Relaxed structures: R-3m Ca2PI(10-14) on Pm-3m BaSnO3(110)

2 cells of Ca2PI(10-14) on 3 of BaSnO3(110), with [1-210] along [001]; the film is strained by −1.6% and −3.9% in the plane and +1.4% along its normal. The learned potential PET-MAD placed the film on the substrate, for up to three pairs of terminations. DFT then relaxed up to 6 Å on each side of the interface, with the rest of the substrate held and the rest of the film rigid, and the same atoms of each slab alone.

The interface (21 Ba, 24 Ca, 12 I, 63 O, 12 P and 21 Sn atoms), relaxed in r2SCAN+rVV10:
153
Lattice="4.1233 0 0 0 17.4936 0 0 0 51.2" pbc="T T F"
O 2.063 4.47 6.732
O 2.063 10.302 6.732
O 2.063 16.133 6.732
Ba 0.001 5.684 7.74
Ba 0.001 11.515 7.74
Ba 0.001 17.346 7.74
O 0.001 2.621 7.884
O 0.001 8.452 7.884
O 0.001 14.284 7.884
Sn 2.063 2.974 7.981
Sn 2.063 8.805 7.981
Sn 2.063 14.636 7.981
O 2.062 1.304 9.179
O 2.062 7.136 9.179
O 2.062 12.967 9.179
O 2.058 4.23 9.552
O 2.058 10.061 9.552
O 2.058 15.892 9.552
O 4.123 0.017 10.811
Sn 2.061 5.826 10.815
O 4.123 5.848 10.811
Sn 2.061 11.657 10.815
O 4.123 11.679 10.811
Sn 2.061 17.488 10.815
Ba 4.121 2.889 10.861
Ba 4.121 8.72 10.861
Ba 4.121 14.551 10.861
O 2.062 1.458 12.284
O 2.062 4.373 12.284
O 2.062 7.289 12.284
O 2.062 10.205 12.284
O 2.062 13.12 12.284
O 2.062 16.036 12.284
Ba 0 0 13.742
O 0 2.916 13.742
Sn 2.062 2.916 13.742
Ba 0 5.831 13.742
O 0 8.747 13.742
Sn 2.062 8.747 13.742
Ba 0 11.662 13.742
O 0 14.578 13.742
Sn 2.062 14.578 13.742
O 2.062 1.458 15.199
O 2.062 4.373 15.199
O 2.062 7.289 15.199
O 2.062 10.205 15.199
O 2.062 13.12 15.199
O 2.062 16.036 15.199
O 0 0 16.657
Sn 2.062 0 16.657
Ba 0 2.916 16.657
O 0 5.831 16.657
Sn 2.062 5.831 16.657
Ba 0 8.747 16.657
O 0 11.662 16.657
Sn 2.062 11.662 16.657
Ba 0 14.578 16.657
O 2.062 1.458 18.115
O 2.062 4.373 18.115
O 2.062 7.289 18.115
O 2.062 10.205 18.115
O 2.062 13.12 18.115
O 2.062 16.036 18.115
Ba 0 0 19.573
O 0 2.916 19.573
Sn 2.062 2.916 19.573
Ba 0 5.831 19.573
O 0 8.747 19.573
Sn 2.062 8.747 19.573
Ba 0 11.662 19.573
O 0 14.578 19.573
Sn 2.062 14.578 19.573
O 2.062 1.458 21.031
O 2.062 4.373 21.031
O 2.062 7.289 21.031
O 2.062 10.205 21.031
O 2.062 13.12 21.031
O 2.062 16.036 21.031
Ba 0.025 2.905 22.404
O 0.013 0.055 22.499
O 0.003 5.747 22.522
Sn 2.063 5.841 22.498
Ba 4.1 8.737 22.53
Sn 2.034 11.662 22.485
O 4.099 11.675 22.488
Ba 0.004 14.555 22.51
Sn 2.073 17.461 22.485
O 2.034 10.131 23.85
O 2.086 16.006 23.897
O 2.093 1.428 23.985
O 2.117 4.327 24.007
O 2.031 7.176 24.021
O 2.02 13.093 24.025
O 0.009 14.55 25.229
Ba 3.981 11.728 25.336
Sn 2.183 2.882 25.371
Ba 4.103 5.934 25.41
Ba 4.085 17.328 25.404
Sn 2.081 14.605 25.502
O 4.04 8.599 25.57
Sn 1.975 8.96 25.55
O 0.132 2.849 25.931
O 1.853 10.696 26.604
O 1.914 16.22 26.667
O 2.039 5.181 27.348
Ca 1.022 3.161 28.233
P 3.268 13.511 28.309
Ca 1.333 11.558 28.514
P 3.092 4.96 28.707
Ca 1.26 15.508 28.691
I 3.221 0.725 28.858
Ca 1.164 6.809 29.05
I 3.315 9.145 29.051
Ca 3.174 13.77 31.317
Ca 3.051 4.961 31.628
P 1.107 15.583 31.705
I 1.039 2.514 31.858
P 1.024 6.792 31.857
I 1.107 11.28 31.873
Ca 3.156 17.442 32.071
Ca 3.11 8.694 32.15
Ca 1.069 6.993 34.67
Ca 1.069 15.739 34.67
P 3.131 0.111 34.946
I 3.131 4.484 34.945
P 3.131 8.858 34.946
I 3.131 13.231 34.945
Ca 1.069 1.977 35.215
Ca 1.069 10.724 35.215
Ca 3.131 0.283 37.799
Ca 3.131 9.03 37.799
P 1.069 2.148 38.074
I 1.07 6.521 38.074
P 1.069 10.895 38.074
I 1.07 15.268 38.074
Ca 3.13 4.014 38.344
Ca 3.13 12.761 38.344
Ca 1.07 2.324 40.939
Ca 1.07 11.071 40.939
I 3.131 8.572 41.148
I 3.131 17.319 41.148
P 3.131 4.183 41.178
P 3.131 12.929 41.178
Ca 1.07 6.055 41.434
Ca 1.07 14.802 41.434
Ca 3.133 4.407 44.023
Ca 3.133 13.154 44.023
P 1.071 6.277 44.262
P 1.071 15.024 44.262
I 1.071 1.856 44.436
Ca 3.135 8.042 44.374
I 1.071 10.603 44.436
Ca 3.135 16.788 44.374

The strained slab of R-3m Ca2PI(10-14) alone (24 Ca, 12 I and 12 P atoms), relaxed in r2SCAN+rVV10:
48
Lattice="4.1233 0 0 0 17.4936 0 0 0 30.24" pbc="T T F"
I 3.154 0.312 7.161
Ca 1.093 2.865 7.239
I 3.155 9.059 7.16
Ca 1.094 11.611 7.238
P 3.155 4.638 7.357
P 3.155 13.384 7.357
Ca 1.093 6.505 7.599
Ca 1.094 15.251 7.599
Ca 3.154 4.864 10.184
Ca 3.155 13.611 10.184
P 1.093 6.73 10.438
P 1.093 15.476 10.439
I 1.092 2.334 10.467
I 1.093 11.08 10.467
Ca 3.154 8.581 10.696
Ca 3.154 17.328 10.696
Ca 1.092 6.893 13.281
Ca 1.092 15.64 13.281
P 3.154 0.012 13.556
I 3.154 4.385 13.556
P 3.154 8.758 13.556
I 3.154 13.132 13.556
Ca 1.092 1.878 13.826
Ca 1.092 10.624 13.826
Ca 3.154 0.183 16.41
Ca 3.154 8.93 16.41
P 1.092 2.049 16.685
I 1.093 6.422 16.685
P 1.092 10.795 16.685
I 1.093 15.169 16.685
Ca 3.153 3.915 16.955
Ca 3.153 12.661 16.955
Ca 1.093 2.225 19.55
Ca 1.093 10.971 19.55
P 3.154 4.083 19.789
I 3.154 8.472 19.759
P 3.154 12.83 19.789
I 3.154 17.219 19.759
Ca 1.093 5.955 20.045
Ca 1.093 14.702 20.045
Ca 3.156 4.308 22.634
Ca 3.156 13.054 22.634
P 1.094 6.178 22.873
P 1.094 14.925 22.873
I 1.094 1.756 23.047
Ca 3.158 7.942 22.985
I 1.094 10.503 23.047
Ca 3.158 16.689 22.985
